Relaxed point defects in AlIn2N3 (Cmc21)

Each is one defect in a periodic cell, named by the atoms that it adds and removes. Nearby atoms may have rearranged, and its site needn't be the most stable one. Unless it was free, the lattice is the bulk crystal's, which may come from another functional.

N in place of one In atom (Al12In23N37, charge -2), loosely relaxed in r2SCAN:
72
Lattice="-10.1019 0 0 -5.051 -8.8462 0 0 0 11.0033" pbc="T T T"
Al -11.698 -7.027 0.05
Al -8.481 -7.011 0.023
Al -5.056 -6.842 0.009
N -10.006 -4.875 0.016
In -5.042 -1.114 0.03
N -11.784 -6.945 1.911
N -8.436 -6.928 1.894
N -5.058 -6.89 1.893
N -3.365 -3.746 2.04
N -6.795 -3.745 2.067
N -5.057 -1.202 2.211
N -8.422 -1.138 2.174
N -1.694 -1.134 2.18
In -11.785 -4.925 2.674
In -8.486 -4.916 2.678
In -5.074 -4.872 2.662
Al -6.768 -1.989 2.741
Al -3.346 -1.993 2.731
In -13.487 -7.895 2.78
In -10.107 -7.937 2.784
In -6.743 -7.888 2.766
N -10.142 -3.706 2.794
Al -10.112 -1.9 2.819
N -6.747 -1.97 4.63
N -3.357 -1.97 4.617
N -10.1 -1.699 4.692
N -5.057 -5.099 4.824
N -6.764 -7.648 4.943
N -11.824 -5.131 4.863
N -8.397 -5.121 4.876
N -10.118 -7.703 4.963
N -13.47 -7.649 4.956
In -10.12 -3.843 5.195
Al -8.438 -6.853 5.516
Al -5.067 -6.853 5.496
Al -11.795 -6.848 5.529
In -6.749 -3.96 5.482
In -3.363 -3.96 5.473
In -5.047 -0.984 5.492
In -8.381 -0.898 5.539
In -1.725 -0.898 5.528
N -8.454 -6.867 7.405
N -5.068 -6.865 7.391
N -11.78 -6.844 7.422
N -10.146 -3.612 7.429
N -6.778 -3.742 7.644
N -3.395 -3.725 7.609
N -5.065 -1.168 7.68
N -8.377 -1.1 7.688
N -1.736 -1.097 7.676
In -11.72 -4.805 8.248
In -8.566 -4.832 8.155
Al -3.372 -1.957 8.244
Al -10.112 -1.899 8.218
In -10.122 -7.908 8.264
In -6.763 -7.856 8.272
In -13.471 -7.848 8.269
In -5.068 -4.879 8.259
Al -6.749 -1.964 8.257
N -10.1 -1.763 10.035
N -6.762 -1.989 10.138
N -3.342 -1.978 10.123
N -13.431 -7.6 10.45
N -6.762 -7.629 10.449
N -11.166 -5.303 10.445
N -8.805 -5.221 10.353
N -5.072 -5.06 10.409
N -10.094 -7.882 10.461
In -6.928 -3.985 10.924
In -3.158 -4 10.884
In -8.46 -0.975 10.985
In -1.644 -0.986 10.986

N in place of one In atom (Al12In23N37, charge +3, atomic moments summing to 0.6 μB), loosely relaxed in r2SCAN:
72
Lattice="-10.1019 0 0 -5.051 -8.8462 0 0 0 11.0033" pbc="T T T"
Al -11.72 -6.992 0.038
Al -8.495 -6.998 0.041
Al -5.06 -6.817 0.016
In -6.811 -3.905 0.004
In -3.289 -3.907 0.004
In -5.05 -1.039 0.018
In -8.365 -0.87 0.004
In -1.735 -0.872 0.008
N -10.098 -4.722 0.162
N -10.101 -4.265 1.382
N -11.776 -6.964 1.899
N -8.454 -6.965 1.899
N -5.063 -6.881 1.899
N -6.781 -3.751 2.121
N -3.345 -3.751 2.122
N -5.049 -1.207 2.197
N -8.418 -1.149 2.166
N -1.688 -1.141 2.171
In -11.841 -4.991 2.691
In -8.376 -4.994 2.692
In -5.061 -4.887 2.746
In -10.115 -7.967 2.815
In -13.487 -7.857 2.792
In -6.742 -7.853 2.795
Al -6.737 -1.992 2.774
Al -3.364 -1.991 2.775
Al -10.106 -1.651 2.79
N -10.103 -1.964 4.594
N -6.742 -1.988 4.653
N -3.358 -1.987 4.654
N -11.754 -5.112 4.817
N -8.44 -5.111 4.819
N -5.045 -5.096 4.888
N -13.475 -7.681 4.959
N -10.113 -7.72 4.978
N -6.751 -7.68 4.962
Al -11.778 -6.874 5.512
Al -8.448 -6.873 5.513
Al -5.061 -6.864 5.521
In -6.75 -3.962 5.509
In -3.345 -3.962 5.508
In -10.101 -3.933 5.461
In -5.049 -0.995 5.515
In -8.393 -0.946 5.496
In -1.704 -0.945 5.498
N -5.067 -6.866 7.404
N -11.773 -6.838 7.416
N -8.46 -6.837 7.416
N -10.123 -3.666 7.596
N -6.797 -3.769 7.689
N -3.345 -3.767 7.688
N -5.053 -1.198 7.699
N -8.407 -1.122 7.668
N -1.701 -1.119 7.668
In -13.476 -7.859 8.222
In -10.117 -7.939 8.224
In -6.761 -7.858 8.225
In -11.717 -4.872 8.247
In -8.524 -4.872 8.245
In -5.067 -4.897 8.25
Al -10.106 -1.899 8.165
Al -6.752 -1.974 8.252
Al -3.355 -1.972 8.254
N -10.102 -1.602 10.034
N -6.773 -1.968 10.143
N -3.329 -1.968 10.144
N -10.109 -7.795 10.424
N -13.441 -7.574 10.419
N -6.778 -7.58 10.425
N -5.048 -5.037 10.416
N -11.315 -5.066 10.544
N -8.893 -5.061 10.544

N in place of one In atom (Al12In23N37, charge +1, atomic moments summing to 0.7 μB), loosely relaxed in r2SCAN:
72
Lattice="-10.1019 0 0 -5.051 -8.8462 0 0 0 11.0033" pbc="T T T"
Al -5.062 -6.794 0.007
In -6.846 -3.86 0.014
In -3.265 -3.867 0.01
In -5.049 -0.995 0.005
Al -11.709 -6.922 0.067
Al -8.507 -6.922 0.065
N -10.104 -4.519 0.24
N -10.106 -3.994 1.533
N -11.778 -6.974 1.93
N -8.448 -6.972 1.928
N -5.062 -6.908 1.893
N -6.776 -3.776 2.14
N -3.353 -3.779 2.137
N -8.407 -1.19 2.126
N -1.695 -1.188 2.124
N -5.049 -1.214 2.187
Al -10.103 -1.989 2.525
In -11.8 -4.983 2.696
In -8.423 -4.984 2.698
In -5.063 -4.92 2.738
In -10.113 -7.974 2.822
In -13.497 -7.932 2.767
In -6.732 -7.931 2.766
Al -6.74 -2.007 2.753
Al -3.36 -2.008 2.75
N -10.102 -2.084 4.44
N -6.731 -2.008 4.637
N -3.367 -2.01 4.635
N -11.766 -5.138 4.832
N -8.428 -5.139 4.833
N -5.046 -5.12 4.889
N -13.481 -7.718 4.953
N -10.112 -7.727 4.996
N -6.742 -7.716 4.952
In -8.441 -1.011 5.43
In -1.656 -1.009 5.428
Al -11.791 -6.888 5.529
Al -8.432 -6.889 5.53
Al -5.061 -6.889 5.521
In -10.1 -3.975 5.484
In -6.752 -3.984 5.513
In -3.346 -3.983 5.512
In -5.045 -1.005 5.505
N -5.064 -6.867 7.407
N -11.779 -6.81 7.436
N -8.451 -6.809 7.436
N -10.126 -3.65 7.603
N -8.397 -1.128 7.613
N -1.708 -1.126 7.61
N -6.793 -3.765 7.689
N -3.35 -3.765 7.689
N -5.053 -1.177 7.681
In -13.475 -7.876 8.233
In -10.115 -7.913 8.233
In -6.757 -7.877 8.234
Al -6.751 -1.961 8.238
Al -3.355 -1.96 8.237
Al -10.105 -1.871 8.249
In -5.069 -4.9 8.274
In -11.711 -4.841 8.329
In -8.533 -4.837 8.329
N -6.758 -1.928 10.125
N -3.345 -1.931 10.123
N -10.102 -1.674 10.06
N -10.109 -7.741 10.432
N -13.418 -7.504 10.415
N -6.803 -7.513 10.419
N -5.053 -4.995 10.441
N -11.317 -4.999 10.672
N -8.88 -4.982 10.665
In -8.434 -0.871 10.945
In -1.668 -0.877 10.948

N in place of one In atom (Al12In23N37, charge -1, atomic moments summing to 0.7 μB), loosely relaxed in r2SCAN:
72
Lattice="-10.1019 0 0 -5.051 -8.8462 0 0 0 11.0033" pbc="T T T"
Al -11.715 -6.982 0.016
Al -8.5 -6.976 0.014
Al -5.062 -6.841 0.016
In -5.044 -1.099 0.035
N -11.781 -6.915 1.883
N -8.448 -6.908 1.882
N -5.062 -6.884 1.898
N -6.781 -3.751 2.077
N -3.356 -3.752 2.073
N -5.05 -1.196 2.215
N -8.411 -1.133 2.176
N -1.692 -1.129 2.186
In -11.771 -4.923 2.701
In -8.469 -4.915 2.704
In -5.066 -4.879 2.693
Al -6.761 -1.988 2.744
Al -3.34 -1.989 2.745
In -13.479 -7.886 2.764
In -10.114 -7.926 2.771
In -6.753 -7.881 2.763
N -10.126 -3.704 2.78
Al -10.103 -1.897 2.817
N -6.74 -1.979 4.636
N -3.353 -1.984 4.636
N -10.096 -1.702 4.692
N -13.466 -7.649 4.941
N -6.761 -7.649 4.94
N -11.807 -5.128 4.893
N -8.389 -5.122 4.893
N -5.048 -5.094 4.854
N -10.112 -7.708 4.951
In -10.103 -3.834 5.189
Al -11.79 -6.865 5.515
Al -8.434 -6.861 5.515
Al -5.063 -6.862 5.497
In -6.746 -3.96 5.496
In -3.353 -3.964 5.497
In -5.045 -0.983 5.491
In -8.375 -0.895 5.532
In -1.718 -0.896 5.529
N -11.777 -6.893 7.408
N -8.455 -6.887 7.406
N -5.066 -6.884 7.393
N -10.126 -3.611 7.422
N -6.774 -3.764 7.669
N -3.364 -3.768 7.67
N -5.051 -1.201 7.685
N -8.37 -1.116 7.683
N -1.733 -1.114 7.678
In -11.674 -4.859 8.136
In -8.563 -4.853 8.128
Al -10.105 -1.904 8.223
In -13.476 -7.874 8.272
In -10.114 -7.94 8.256
In -6.761 -7.874 8.274
In -5.069 -4.91 8.259
Al -6.746 -1.979 8.263
Al -3.356 -1.981 8.26
N -10.101 -1.763 10.043
N -6.761 -1.995 10.146
N -3.333 -1.998 10.143
N -11.3 -5.196 10.334
N -8.881 -5.172 10.328
N -13.442 -7.595 10.443
N -6.779 -7.602 10.447
N -5.055 -5.056 10.415
N -10.108 -7.858 10.451
N -10.102 -4.808 10.949
In -6.923 -3.975 10.947
In -3.19 -3.981 10.945
In -8.46 -0.97 10.991
In -1.636 -0.973 10.997

Al in place of one N atom (Al13In24N35, charge +2), loosely relaxed in r2SCAN:
72
Lattice="-10.1019 0 0 -5.051 -8.8462 0 0 0 11.0033" pbc="T T T"
Al -8.454 -6.873 0.004
In -6.779 -3.945 0.004
Al -11.762 -2.925 1.52
N -11.777 -6.963 1.877
N -8.426 -6.936 1.882
N -5.05 -6.887 1.881
N -3.209 -3.701 2.141
N -6.804 -3.775 2.16
N -5.089 -1.205 2.188
N -1.66 -1.198 2.201
N -8.391 -1.145 2.19
In -5.036 -4.9 2.707
In -10.089 -7.959 2.759
In -13.465 -7.846 2.769
In -6.75 -7.797 2.787
In -8.543 -4.932 2.766
Al -6.749 -2 2.788
In -11.461 -5.149 2.92
Al -3.523 -1.923 2.899
Al -9.991 -1.652 2.931
N -6.718 -1.959 4.657
N -10.084 -1.94 4.715
N -3.389 -1.939 4.717
N -5.016 -5.109 4.832
N -13.466 -7.691 4.93
N -10.105 -7.699 4.932
N -6.731 -7.693 4.948
N -8.378 -5.117 4.92
N -11.765 -5.121 5.014
Al -11.783 -6.921 5.544
Al -8.431 -6.882 5.519
Al -5.035 -6.869 5.495
In -10.046 -3.947 5.538
In -6.704 -3.948 5.472
In -3.365 -3.945 5.5
In -1.697 -0.934 5.548
In -8.355 -0.928 5.551
In -5.074 -0.937 5.58
N -11.788 -6.972 7.405
N -8.448 -6.892 7.399
N -5.04 -6.881 7.377
N -6.749 -3.735 7.619
N -3.386 -3.748 7.643
N -10.115 -3.731 7.669
N -8.386 -1.151 7.684
N -5.039 -1.17 7.737
N -1.684 -1.142 7.703
In -11.804 -4.966 8.123
In -6.74 -7.857 8.202
In -8.413 -4.912 8.217
In -5.083 -4.908 8.211
Al -3.359 -1.982 8.25
Al -10.074 -1.935 8.195
In -13.489 -7.904 8.278
In -10.102 -7.915 8.293
Al -6.725 -1.982 8.273
N -10.045 -1.845 10.054
N -6.724 -1.979 10.164
N -3.337 -1.984 10.163
N -11.806 -5.207 10.26
N -6.759 -7.625 10.405
N -8.461 -5.099 10.39
N -5.11 -5.12 10.375
N -13.493 -7.69 10.454
N -10.103 -7.727 10.465
In -10.157 -3.908 10.736
In -3.395 -4.045 10.795
In -1.647 -0.839 10.789
Al -11.79 -6.919 10.987
Al -5.064 -6.879 10.996
In -5.035 -0.984 11
In -8.387 -0.938 10.99

Al in place of one N atom (Al13In24N35, charge +4), loosely relaxed in r2SCAN:
72
Lattice="-10.1019 0 0 -5.051 -8.8462 0 0 0 11.0033" pbc="T T T"
Al -8.368 -6.878 0.01
In -10.096 -3.942 0.005
In -5.082 -0.935 0.038
In -1.623 -0.856 0.048
In -6.692 -3.978 0.071
In -8.425 -0.972 0.057
Al -3.467 -5.991 0.709
N -12.07 -6.817 1.806
N -8.415 -6.93 1.911
N -3.418 -3.892 2.023
N -10.112 -3.751 2.124
N -6.723 -3.781 2.201
N -5.088 -1.164 2.194
N -1.704 -1.171 2.208
N -8.445 -1.14 2.232
Al -3.419 -2.018 2.749
In -10.156 -7.906 2.76
In -11.747 -4.856 2.829
In -8.445 -4.92 2.759
Al -10.109 -2.001 2.783
Al -6.76 -1.989 2.795
In -13.657 -7.936 2.937
In -6.74 -7.898 2.855
In -5.119 -4.966 2.929
N -3.406 -2.028 4.621
N -10.113 -2.025 4.658
N -6.76 -1.982 4.668
N -10.161 -7.703 4.919
N -11.811 -5.133 4.917
N -8.442 -5.123 4.885
N -13.534 -7.721 5.118
N -6.757 -7.714 5.065
N -5.07 -5.139 5.075
Al -11.81 -6.89 5.544
Al -8.478 -6.874 5.503
In -6.8 -3.939 5.522
In -8.447 -1.037 5.539
In -5.075 -0.979 5.479
In -1.7 -1.029 5.453
In -10.114 -3.981 5.556
In -3.356 -3.947 5.551
Al -5.1 -6.905 5.689
N -11.775 -6.878 7.434
N -8.493 -6.864 7.376
N -1.682 -1.226 7.629
N -10.138 -3.777 7.708
N -6.797 -3.743 7.676
N -3.352 -3.723 7.713
N -8.429 -1.217 7.732
N -5.073 -1.184 7.671
N -5.093 -6.901 7.813
In -6.938 -8.035 8.124
In -13.369 -8.007 8.151
In -10.105 -7.944 8.223
In -5.073 -4.761 8.184
Al -3.37 -1.927 8.211
In -11.805 -4.933 8.298
In -8.445 -4.93 8.293
Al -10.124 -1.999 8.288
Al -6.743 -1.989 8.296
Al -5.141 -6.944 9.955
N -3.348 -1.717 10.088
N -10.119 -1.952 10.178
N -6.727 -1.985 10.192
N -6.776 -7.683 10.319
N -10.015 -7.709 10.418
N -8.391 -5.103 10.435
N -13.489 -7.617 10.482
N -11.924 -5.15 10.521
N -4.869 -5.184 10.56
Al -11.586 -6.966 10.919
In -3.321 -3.584 10.85

Al in place of one N atom (Al13In24N35, charge -2), loosely relaxed in r2SCAN:
72
Lattice="-10.1019 0 0 -5.051 -8.8462 0 0 0 11.0033" pbc="T T T"
Al -5.07 -6.886 0.002
In -6.763 -3.965 0.009
In -8.416 -1.007 0.016
In -5.012 -0.993 0.017
N -11.805 -7.099 1.841
N -5.073 -6.869 1.886
N -8.453 -6.687 1.869
Al -11.659 -3.268 1.881
N -3.424 -3.534 1.973
N -6.696 -3.69 2.136
N -1.568 -1.357 2.219
N -8.34 -1.114 2.21
N -5.062 -1.088 2.2
In -8.671 -4.587 2.644
In -10.025 -7.863 2.715
In -6.818 -7.809 2.715
In -5.002 -4.857 2.664
In -13.517 -7.895 2.754
Al -6.693 -1.932 2.763
Al -3.472 -1.853 2.806
Al -9.86 -1.918 2.944
In -11.597 -5.351 3.114
N -6.701 -1.928 4.648
N -3.367 -1.922 4.663
N -5.02 -5.094 4.823
N -10.047 -1.837 4.781
N -13.471 -7.672 4.937
N -10.116 -7.671 4.926
N -6.742 -7.636 4.924
N -8.422 -5.081 4.852
N -11.797 -5.158 5.306
In -6.731 -3.942 5.41
Al -5.046 -6.851 5.486
Al -8.438 -6.837 5.475
In -10.079 -3.884 5.467
In -3.39 -3.902 5.496
In -5.041 -0.914 5.537
In -1.684 -0.876 5.502
Al -11.796 -6.972 5.616
In -8.337 -0.901 5.585
N -8.443 -6.891 7.358
N -5.049 -6.887 7.373
N -11.795 -7.091 7.453
N -10.119 -3.72 7.615
N -6.738 -3.719 7.57
N -3.402 -3.733 7.642
N -8.394 -1.169 7.718
N -5.032 -1.172 7.699
N -1.686 -1.137 7.667
In -11.796 -4.994 8.034
In -6.757 -7.868 8.243
In -8.427 -4.886 8.169
In -5.089 -4.904 8.221
Al -10.098 -1.963 8.223
Al -3.352 -1.967 8.239
In -13.521 -7.926 8.323
In -10.068 -7.927 8.311
Al -6.716 -1.979 8.263
N -11.833 -5.276 10.147
N -6.707 -1.979 10.148
N -10.076 -1.914 10.072
N -3.336 -1.946 10.11
N -8.415 -5.113 10.28
N -6.755 -7.672 10.429
N -5.071 -5.127 10.365
N -13.525 -7.744 10.472
N -10.088 -7.73 10.466
In -3.32 -4 10.811
In -10.168 -4.016 10.912
Al -11.811 -6.939 10.974
Al -8.439 -6.841 10.996
In -1.641 -0.936 10.966

Al in place of one N atom (Al13In24N35, charge +3, atomic moments summing to 0.6 μB), loosely relaxed in r2SCAN:
72
Lattice="-10.1019 0 0 -5.051 -8.8462 0 0 0 11.0033" pbc="T T T"
Al -8.374 -6.889 0.012
In -3.288 -3.739 0.021
In -5.054 -0.962 0.042
In -1.654 -0.905 0.026
In -6.675 -3.99 0.064
In -8.414 -0.985 0.06
Al -3.779 -6.347 0.832
N -12.152 -6.838 1.809
N -8.363 -6.938 1.92
N -10.112 -3.777 2.125
N -6.706 -3.764 2.188
N -3.375 -3.664 2.165
N -8.418 -1.197 2.227
N -5.086 -1.11 2.211
N -1.685 -1.149 2.199
In -10.166 -7.863 2.738
In -8.416 -4.918 2.746
In -6.625 -7.894 2.835
In -11.807 -4.857 2.781
In -5.033 -4.904 2.846
Al -10.109 -2.014 2.765
Al -6.733 -1.983 2.792
Al -3.389 -1.902 2.79
In -13.725 -8.033 3.015
N -10.107 -2.015 4.647
N -6.734 -1.975 4.674
N -3.402 -1.941 4.663
N -10.17 -7.675 4.905
N -11.816 -5.122 4.889
N -8.428 -5.11 4.874
N -5.054 -5.135 5.01
N -6.76 -7.695 5.081
N -13.529 -7.729 5.174
Al -11.808 -6.865 5.544
Al -8.483 -6.862 5.489
In -10.116 -3.985 5.521
In -6.768 -3.949 5.506
In -3.361 -3.915 5.497
In -1.678 -1.01 5.473
In -5.075 -0.936 5.517
In -8.434 -1.067 5.554
Al -5.109 -6.884 5.658
N -11.77 -6.848 7.436
N -8.531 -6.844 7.364
N -3.343 -3.719 7.642
N -10.112 -3.754 7.666
N -6.774 -3.734 7.66
N -8.414 -1.214 7.741
N -5.061 -1.161 7.709
N -1.678 -1.236 7.652
N -5.118 -6.894 7.806
In -13.376 -7.987 8.094
In -6.98 -8.036 8.065
In -5.04 -4.738 8.222
Al -3.366 -1.96 8.245
In -10.124 -7.914 8.27
In -11.791 -4.884 8.286
In -8.433 -4.911 8.277
Al -10.109 -1.998 8.294
Al -6.727 -1.985 8.307
Al -5.211 -6.966 9.856
N -3.358 -1.871 10.126
N -10.103 -1.952 10.176
N -6.72 -1.995 10.196
N -6.824 -7.73 10.272
N -11.82 -5.106 10.449
N -8.366 -5.118 10.417
N -10.055 -7.706 10.464
N -13.563 -7.648 10.464
N -4.902 -5.239 10.543
Al -11.627 -6.885 10.946
In -10.06 -3.942 10.999

Al in place of one N atom (Al13In24N35, charge -1, atomic moments summing to 0.5 μB), loosely relaxed in r2SCAN:
72
Lattice="-10.1019 0 0 -5.051 -8.8462 0 0 0 11.0033" pbc="T T T"
In -8.415 -0.993 0.009
In -5.023 -0.99 0.009
N -11.8 -7.007 1.873
N -8.402 -6.867 1.865
N -5.055 -6.863 1.882
Al -11.734 -3.171 1.87
N -3.471 -3.508 1.952
N -6.747 -3.727 2.14
N -1.667 -1.265 2.208
N -8.384 -1.116 2.212
N -5.132 -1.092 2.193
In -8.621 -4.772 2.622
In -10.061 -7.882 2.732
In -6.758 -7.83 2.743
In -5.005 -4.854 2.669
In -13.489 -7.866 2.763
Al -6.745 -1.962 2.766
Al -3.553 -1.846 2.809
Al -9.952 -1.843 2.914
In -11.456 -5.244 3.084
N -6.718 -1.942 4.646
N -10.057 -1.862 4.749
N -3.393 -1.922 4.656
N -5.012 -5.101 4.822
N -13.463 -7.677 4.942
N -10.112 -7.677 4.935
N -6.735 -7.658 4.927
N -8.393 -5.093 4.852
N -11.774 -5.156 5.226
In -6.716 -3.946 5.431
Al -5.038 -6.858 5.489
Al -8.431 -6.85 5.49
In -10.051 -3.901 5.475
In -3.367 -3.917 5.478
In -5.061 -0.922 5.548
In -1.697 -0.905 5.508
Al -11.791 -6.952 5.612
In -8.349 -0.909 5.573
N -8.441 -6.902 7.37
N -5.044 -6.893 7.373
N -11.795 -7.038 7.455
N -10.104 -3.725 7.612
N -6.738 -3.727 7.586
N -3.389 -3.738 7.627
N -8.389 -1.162 7.705
N -5.04 -1.17 7.703
N -1.683 -1.147 7.664
In -11.781 -4.968 8.091
In -6.747 -7.877 8.234
In -8.42 -4.901 8.188
In -5.079 -4.91 8.209
Al -10.087 -1.964 8.219
Al -3.356 -1.971 8.229
In -13.508 -7.919 8.322
In -10.082 -7.922 8.311
Al -6.72 -1.982 8.265
N -10.064 -1.909 10.063
N -3.348 -1.941 10.101
N -11.792 -5.212 10.212
N -6.715 -1.98 10.153
N -8.411 -5.138 10.303
N -6.735 -7.687 10.42
N -5.07 -5.129 10.356
N -13.494 -7.726 10.479
N -10.095 -7.726 10.469
In -3.339 -3.99 10.803
In -1.641 -0.943 10.922
Al -11.795 -6.901 10.989
Al -8.423 -6.882 10.99
Al -5.056 -6.887 10.997
In -10.115 -3.978 10.997
In -6.762 -3.968 10.998

In in place of one N atom (Al12In25N35, charge +2), loosely relaxed in r2SCAN:
72
Lattice="-10.1019 0 0 -5.051 -8.8462 0 0 0 11.0033" pbc="T T T"
Al -11.828 -6.87 0.04
Al -8.383 -6.872 0.038
In -10.087 -3.945 0.019
In -6.707 -3.92 0.004
In -3.368 -3.918 0.003
In -8.419 -0.934 0.036
In -5.037 -0.948 0.043
In -1.647 -0.938 0.021
In -5.079 -6.747 1.157
N -11.929 -6.978 1.942
N -8.29 -6.981 1.944
N -6.786 -3.677 2.135
N -3.354 -3.707 2.147
N -10.114 -3.815 2.151
N -8.408 -1.229 2.198
N -1.672 -1.227 2.187
N -5.041 -1.147 2.212
In -11.815 -4.953 2.726
In -8.399 -4.947 2.72
In -10.116 -7.89 2.753
Al -10.085 -2.044 2.756
Al -3.363 -1.954 2.76
Al -6.73 -1.941 2.76
In -5.083 -4.697 2.867
In -13.555 -8.065 2.993
In -6.701 -8.075 3.001
N -10.088 -2.019 4.648
N -6.707 -1.943 4.646
N -3.365 -1.945 4.644
N -10.105 -7.698 4.942
N -11.774 -5.146 4.865
N -8.403 -5.143 4.862
N -5.041 -5.113 5.014
N -13.475 -7.731 5.175
N -6.733 -7.73 5.158
Al -11.75 -6.877 5.541
Al -8.462 -6.874 5.535
In -10.092 -4.004 5.5
In -6.786 -3.922 5.461
In -3.297 -3.928 5.457
In -8.417 -1.061 5.543
In -1.653 -1.065 5.547
In -5.034 -0.947 5.535
Al -5.052 -6.88 5.658
N -11.722 -6.834 7.425
N -8.493 -6.833 7.417
N -10.11 -3.742 7.645
N -6.831 -3.666 7.586
N -3.289 -3.672 7.584
N -5.064 -6.861 7.702
N -8.418 -1.202 7.717
N -1.661 -1.203 7.718
N -5.039 -1.139 7.727
In -13.309 -7.994 8.073
In -6.917 -7.997 8.079
In -5.058 -4.617 8.056
In -10.109 -7.883 8.346
In -11.784 -4.878 8.3
In -8.432 -4.879 8.296
Al -10.089 -1.997 8.306
Al -3.352 -1.951 8.291
Al -6.73 -1.945 8.292
Al -5.058 -6.821 9.653
N -5.034 -5.042 10.191
N -10.084 -1.965 10.178
N -6.727 -1.927 10.167
N -3.347 -1.929 10.169
N -13.561 -7.633 10.384
N -6.659 -7.64 10.374
N -11.789 -5.105 10.438
N -8.384 -5.108 10.431
N -10.106 -7.667 10.523

In in place of one N atom (Al12In25N35, charge +4), loosely relaxed in r2SCAN:
72
Lattice="-10.1019 0 0 -5.051 -8.8462 0 0 0 11.0033" pbc="T T T"
Al -11.787 -6.874 0
In -10.086 -3.938 0.001
In -8.423 -0.96 0.007
In -5.042 -0.945 0.037
In -4.715 -6.662 1.114
N -11.9 -6.918 1.905
N -8.355 -6.91 1.897
N -10.114 -3.75 2.131
N -6.737 -3.737 2.14
N -3.377 -3.74 2.121
N -8.42 -1.155 2.199
N -5.051 -1.149 2.21
N -1.662 -1.136 2.191
In -10.099 -7.886 2.736
In -11.784 -4.906 2.739
In -8.429 -4.904 2.728
Al -10.094 -1.995 2.764
Al -6.731 -1.964 2.756
Al -3.369 -1.944 2.758
In -6.812 -7.955 2.911
In -13.293 -8.064 3.057
In -5.063 -4.586 3.054
N -10.093 -1.999 4.641
N -6.723 -1.964 4.642
N -3.379 -1.974 4.636
N -10.12 -7.7 4.917
N -11.784 -5.134 4.865
N -8.409 -5.123 4.856
N -13.492 -7.723 5.15
N -6.728 -7.704 5.061
N -5.042 -5.097 5.103
Al -11.745 -6.862 5.548
Al -8.473 -6.862 5.506
In -10.099 -3.983 5.494
In -6.816 -3.917 5.538
In -3.274 -3.915 5.543
In -5.045 -0.955 5.522
In -1.667 -1.036 5.498
In -8.427 -1.076 5.562
Al -5.074 -6.887 5.662
N -11.74 -6.848 7.42
N -8.509 -6.845 7.377
N -10.112 -3.747 7.631
N -5.088 -6.9 7.715
N -6.809 -3.709 7.665
N -3.317 -3.72 7.67
N -8.413 -1.214 7.727
N -5.048 -1.162 7.71
N -1.68 -1.232 7.67
In -13.314 -8.004 8.082
In -6.977 -8.041 8.075
In -5.061 -4.702 8.109
In -10.116 -7.91 8.309
In -11.76 -4.899 8.299
In -8.456 -4.907 8.287
Al -10.104 -2.003 8.289
Al -6.722 -1.964 8.306
Al -3.366 -1.965 8.285
Al -5.135 -6.925 9.66
N -10.099 -1.959 10.166
N -6.72 -1.951 10.185
N -3.361 -1.925 10.166
N -6.735 -7.686 10.315
N -13.573 -7.651 10.411
N -5.023 -5.188 10.404
N -11.783 -5.108 10.43
N -8.394 -5.106 10.415
N -10.112 -7.681 10.485
Al -8.404 -6.873 10.994
In -6.724 -3.939 10.997
In -3.334 -3.89 10.965
In -1.659 -0.929 11

In in place of one N atom (Al12In25N35, charge -2), loosely relaxed in r2SCAN:
72
Lattice="-10.1019 0 0 -5.051 -8.8462 0 0 0 11.0033" pbc="T T T"
Al -5.05 -6.864 0.04
In -10.097 -3.911 -0.001
In -6.717 -3.882 0.03
In -3.371 -3.881 0.013
In -8.357 -0.965 0.036
In -1.715 -0.959 0.033
N -11.786 -6.876 1.873
N -5.045 -6.882 1.915
N -8.408 -6.841 1.863
In -5.048 -1.19 1.949
N -10.132 -3.751 2.153
N -6.814 -3.807 2.2
N -3.344 -3.731 2.172
N -8.568 -1.159 2.212
N -1.504 -1.134 2.209
In -13.448 -7.905 2.74
In -6.761 -7.884 2.737
In -11.8 -4.947 2.73
In -5.055 -4.892 2.738
In -8.475 -4.945 2.752
Al -10.094 -2.005 2.796
In -10.088 -7.697 2.934
Al -7.103 -2.083 2.88
Al -2.969 -2.041 2.875
N -10.096 -2.006 4.672
N -6.83 -2.035 4.736
N -3.262 -2.024 4.72
N -13.481 -7.696 4.941
N -6.735 -7.688 4.94
N -11.754 -5.146 4.877
N -8.438 -5.146 4.892
N -5.039 -5.14 4.873
N -10.108 -7.655 5.14
In -5.048 -0.995 5.362
Al -5.054 -6.89 5.513
In -10.102 -3.97 5.534
In -6.741 -4.023 5.491
In -3.345 -4.015 5.484
In -8.458 -0.937 5.542
In -1.626 -0.928 5.536
Al -11.825 -6.877 5.552
Al -8.391 -6.878 5.56
N -11.869 -6.858 7.414
N -8.352 -6.858 7.421
N -5.059 -6.9 7.401
N -6.741 -3.784 7.596
N -3.382 -3.782 7.589
N -5.044 -1.172 7.64
N -10.113 -3.737 7.673
N -8.446 -1.149 7.679
N -1.64 -1.145 7.67
In -10.114 -7.834 8.081
Al -6.78 -2.01 8.14
Al -3.305 -2.009 8.13
In -13.497 -7.904 8.305
In -6.726 -7.903 8.306
In -11.804 -4.895 8.291
In -8.419 -4.894 8.293
In -5.059 -4.915 8.265
Al -10.097 -1.966 8.294
N -6.828 -2.017 9.978
N -3.226 -2.027 9.961
N -10.088 -1.919 10.172
N -10.104 -7.583 10.269
N -11.791 -5.08 10.419
N -8.395 -5.072 10.418
N -5.043 -5.093 10.415
In -5.019 -0.936 10.442
N -13.471 -7.688 10.476
N -6.739 -7.682 10.478
Al -11.765 -6.869 10.991
Al -8.442 -6.858 10.988
